Relaxed structures: R-3m KPrS2(10-14) on I-42d CuInSe2(110)

4 cells of KPrS2(10-14) on 3 of CuInSe2(110), with [1-210] along [1-10]; the film is strained by −0.7% and −2.8% in the plane and +1.0% along its normal. The learned potential PET-MAD placed the film on the substrate, for up to three pairs of terminations. DFT then relaxed up to 6 Å on each side of the interface, with the rest of the substrate held and the rest of the film rigid, and the same atoms of each slab alone.

The interface (33 Cu, 33 In, 24 K, 24 Pr, 48 S and 66 Se atoms), relaxed in r2SCAN+rVV10:
228
Lattice="4.7131 6.689 0 -16.5965 6.689 0 0 0 53.76" pbc="T T F"
Se -14.044 7.616 7.256
Se -6.941 7.616 7.256
Se 0.162 7.616 7.256
Se -9.491 4.078 7.423
Se -2.388 4.078 7.423
Se -11.881 10.767 7.423
Cu -4.436 3.074 8.144
In -16.115 6.515 8.127
In -9.012 6.515 8.127
In -1.908 6.515 8.127
Cu -13.929 9.763 8.144
Cu -6.826 9.763 8.144
Cu -13.288 6.815 9.365
Cu -6.184 6.815 9.365
Cu 0.919 6.815 9.365
Se -5.91 4.343 9.468
Se 1.193 4.343 9.468
Se -8.3 11.032 9.468
In -1.187 3.265 9.57
In -10.681 9.954 9.57
In -3.577 9.954 9.57
Se -1.371 0.689 9.7
Se -10.864 7.378 9.7
Se -3.761 7.378 9.7
Se -14.312 7.451 11.469
Se -7.209 7.451 11.469
Se -0.105 7.451 11.469
In -4.744 3.377 11.592
In 2.359 3.377 11.592
Cu -9.502 6.684 11.576
Cu -2.399 6.684 11.576
Cu 4.705 6.684 11.576
In -7.134 10.066 11.592
Se -9.405 4.273 11.726
Se -2.302 4.273 11.726
Se -11.795 10.962 11.726
Se -1.115 0.937 13.517
Se -10.609 7.626 13.517
Se -3.506 7.626 13.517
Cu -8.298 3.344 13.64
Cu -1.195 3.345 13.64
In -13.045 6.689 13.64
In -5.942 6.689 13.64
In 1.161 6.689 13.64
Cu -10.688 10.034 13.64
Se -6.005 4.08 13.764
Se 1.099 4.08 13.764
Se -8.395 10.769 13.764
Se -9.556 4.08 15.562
Se -2.453 4.08 15.562
Se -11.946 10.769 15.562
In 0 0 15.686
Cu -4.747 3.345 15.686
Cu 2.357 3.344 15.686
In -9.493 6.689 15.686
In -2.39 6.689 15.686
Cu -7.137 10.034 15.686
Se -14.16 7.626 15.809
Se -7.057 7.626 15.809
Se 0.046 7.626 15.809
Se -5.862 4.282 17.608
Se 1.241 4.282 17.608
Se -8.252 10.971 17.608
In -8.298 3.344 17.732
In -1.195 3.345 17.732
Cu -13.045 6.689 17.732
Cu -5.942 6.689 17.732
Cu 1.161 6.689 17.732
In -10.688 10.034 17.732
Se -1.258 0.735 17.855
Se -10.751 7.424 17.855
Se -3.648 7.424 17.855
Se -14.303 7.424 19.654
Se -7.2 7.424 19.654
Se -0.096 7.424 19.654
Cu 0 0 19.777
In -4.747 3.345 19.777
In 2.357 3.344 19.777
Cu -9.493 6.689 19.777
Cu -2.39 6.689 19.777
In -7.137 10.034 19.777
Se -9.414 4.282 19.901
Se -2.311 4.282 19.901
Se -11.804 10.971 19.901
Se -1.115 0.937 21.699
Se -10.609 7.626 21.699
Se -3.506 7.626 21.699
Cu -8.298 3.344 21.823
Cu -1.195 3.345 21.823
In -13.045 6.689 21.823
In -5.942 6.689 21.823
In 1.161 6.689 21.823
Cu -10.688 10.034 21.823
Se -6.005 4.08 21.946
Se 1.099 4.08 21.946
Se -8.395 10.769 21.946
Se -2.575 4.157 23.666
Se -11.936 10.742 23.703
Se -9.497 4.05 23.799
Cu -14.196 9.997 23.801
Cu -7.072 9.958 23.829
In -11.844 13.329 23.796
In -9.462 6.669 23.858
Se -0.066 7.728 23.909
In -2.504 6.765 23.978
Se -14.158 7.623 23.963
Cu -4.881 3.473 24.065
Se -7.007 7.557 24.073
In -1.161 3.313 25.642
Se 1.207 4.342 25.586
Cu 1.092 6.722 25.678
Se -8.231 11.028 25.678
Se -1.328 0.741 25.849
In -10.605 10.026 25.831
Cu -13.136 6.718 25.96
Se -10.82 7.439 25.97
In -3.574 10.009 26.023
Se -5.821 4.277 26.167
Cu -5.943 6.757 26.155
Se -3.616 7.422 26.255
Cu -11.598 13.243 27.274
In -14.099 9.787 27.41
Cu -9.225 6.603 27.471
Se -2.08 4.093 27.927
Se 0.356 7.125 27.893
Se -14.265 7.347 27.947
In -7.284 10.141 27.925
Se -11.877 10.994 27.885
In -4.439 2.98 28.116
Se -9.523 4.355 28.122
Se -7.217 7.564 28.107
Cu -1.538 6.19 28.87
S -8.583 11.085 29.887
K -5.045 6.17 30.477
S -4.354 3.088 30.676
K -2.743 9.375 30.754
Pr -1.442 3.547 30.944
Pr 0.891 6.876 30.91
S -11.208 7.929 30.892
Pr -8.46 8.391 30.932
S 1.345 4.07 31.033
Pr -10.759 5.189 31.011
S -1.927 6.358 31.032
K -14.378 7.665 31.015
K -12.005 10.997 30.991
S -1.034 0.744 31.121
S -8.011 5.648 31.247
S -5.707 9.059 31.262
S -1.415 3.517 33.794
S -10.902 5.178 33.836
S 0.94 6.859 33.797
S -8.518 8.542 33.806
Pr -0.986 0.705 33.986
K -4.564 3.237 33.964
Pr 1.388 4.048 33.987
Pr -8.059 5.707 34.047
K -11.608 8.207 34.018
Pr -5.708 9.036 34.021
K -2.189 6.562 34.071
K -9.268 11.546 34.116
S -5.281 6.233 34.223
S -14.767 7.915 34.181
S -2.916 9.589 34.217
S -12.405 11.264 34.175
S -0.975 0.691 36.901
S 1.382 4.035 36.901
S -8.095 5.708 36.901
S -5.738 9.052 36.901
K -1.708 3.729 37.076
K -11.184 5.402 37.076
Pr -5.269 6.238 37.077
K 0.649 7.074 37.076
Pr -14.746 7.91 37.077
K -8.828 8.746 37.076
Pr -2.913 9.583 37.077
Pr -12.389 11.255 37.077
S -4.797 3.426 37.255
S -2.44 6.77 37.255
S -11.917 8.442 37.255
S -9.56 11.787 37.255
S -5.277 6.225 39.965
S -14.754 7.897 39.965
S -2.92 9.569 39.965
S -12.397 11.242 39.965
K -1.246 0.902 40.141
Pr -4.808 3.411 40.142
K 1.11 4.246 40.141
K -8.367 5.919 40.141
Pr -2.452 6.755 40.142
Pr -11.928 8.427 40.142
K -6.01 9.263 40.141
Pr -9.572 11.772 40.142
S -1.979 3.943 40.319
S -11.456 5.615 40.319
S 0.378 7.287 40.319
S -9.099 8.959 40.319
S -4.741 3.373 43.066
S -2.384 6.718 43.066
S -11.861 8.39 43.066
S -9.504 11.734 43.066
Pr -1.946 3.905 43.247
Pr -11.423 5.578 43.247
K -5.48 6.395 43.229
Pr 0.411 7.25 43.247
K -14.957 8.067 43.229
Pr -9.066 8.922 43.247
K -3.124 9.74 43.229
K -12.6 11.412 43.229
S -1.467 1.067 43.357
S 0.89 4.411 43.357
S -8.587 6.083 43.357
S -6.23 9.428 43.357
S -1.821 3.823 46.128
S -11.297 5.495 46.128
S 0.536 7.168 46.128
S -8.941 8.84 46.128
Pr -1.338 0.976 46.175
Pr 1.019 4.321 46.175
Pr -8.458 5.993 46.175
Pr -6.101 9.338 46.175
K -4.985 3.549 46.368
S -5.756 6.594 46.437
K -2.628 6.894 46.368
S -15.233 8.266 46.437
K -12.105 8.566 46.368
S -3.4 9.938 46.437
S -12.876 11.611 46.437
K -9.748 11.91 46.368

The strained slab of R-3m KPrS2(10-14) alone (24 K, 24 Pr and 48 S atoms), relaxed in r2SCAN+rVV10:
96
Lattice="4.7131 6.689 0 -16.5965 6.689 0 0 0 28.8" pbc="T T F"
S -4.191 2.964 6.619
K -4.983 6.024 6.627
S -1.835 6.308 6.619
K -14.459 7.697 6.631
S -11.311 7.981 6.618
K -2.626 9.369 6.634
K -12.103 11.041 6.63
S -8.955 11.325 6.62
S -1.025 0.733 6.922
Pr -1.498 3.569 6.944
S 1.331 4.077 6.923
Pr -10.975 5.241 6.944
S -8.145 5.75 6.923
Pr 0.859 6.913 6.943
Pr -8.618 8.585 6.944
S -5.789 9.094 6.922
S -1.376 3.482 9.707
S -10.852 5.154 9.707
S 0.981 6.827 9.707
S -8.496 8.499 9.707
Pr -0.905 0.647 9.79
K -4.508 3.187 9.813
Pr 1.452 3.992 9.79
Pr -8.025 5.664 9.79
K -2.151 6.531 9.814
K -11.628 8.204 9.813
Pr -5.668 9.008 9.79
K -9.271 11.548 9.814
S -5.248 6.21 9.966
S -14.725 7.883 9.966
S -2.892 9.555 9.966
S -12.368 11.227 9.966
S -0.919 0.644 12.69
S 1.437 3.988 12.69
S -8.04 5.66 12.69
S -5.683 9.005 12.69
K -1.652 3.682 12.865
K -11.129 5.354 12.865
Pr -5.214 6.191 12.866
K 0.704 7.027 12.865
Pr -14.691 7.863 12.866
K -8.772 8.699 12.865
Pr -2.858 9.536 12.866
Pr -12.334 11.208 12.866
S -4.742 3.378 13.043
S -2.385 6.723 13.043
S -11.861 8.395 13.043
S -9.505 11.74 13.043
S -5.222 6.178 15.754
S -14.698 7.85 15.754
S -2.865 9.522 15.754
S -12.342 11.194 15.754
K -1.191 0.855 15.929
Pr -4.753 3.364 15.93
K 1.165 4.199 15.929
K -8.311 5.872 15.929
Pr -2.396 6.708 15.93
Pr -11.873 8.38 15.93
K -5.955 9.216 15.929
Pr -9.516 11.725 15.93
S -1.924 3.895 16.107
S -11.4 5.568 16.107
S 0.433 7.24 16.107
S -9.044 8.912 16.107
S -4.685 3.326 18.854
S -2.329 6.67 18.854
S -11.805 8.343 18.854
S -9.449 11.687 18.854
Pr -1.891 3.858 19.035
Pr -11.367 5.53 19.035
K -5.425 6.348 19.018
Pr 0.466 7.203 19.035
K -14.902 8.02 19.018
Pr -9.011 8.875 19.035
K -3.068 9.693 19.018
K -12.545 11.365 19.018
S -1.411 1.02 19.145
S 0.945 4.364 19.145
S -8.531 6.036 19.145
S -6.175 9.381 19.145
S -1.766 3.776 21.916
S -11.242 5.448 21.916
S 0.591 7.12 21.916
S -8.886 8.793 21.916
Pr -1.282 0.929 21.963
Pr 1.074 4.274 21.963
Pr -8.402 5.946 21.963
Pr -6.046 9.291 21.963
K -4.929 3.502 22.157
S -5.701 6.547 22.225
K -2.573 6.846 22.157
S -15.178 8.219 22.225
K -12.049 8.519 22.157
S -3.344 9.891 22.225
S -12.821 11.564 22.225
K -9.693 11.863 22.157
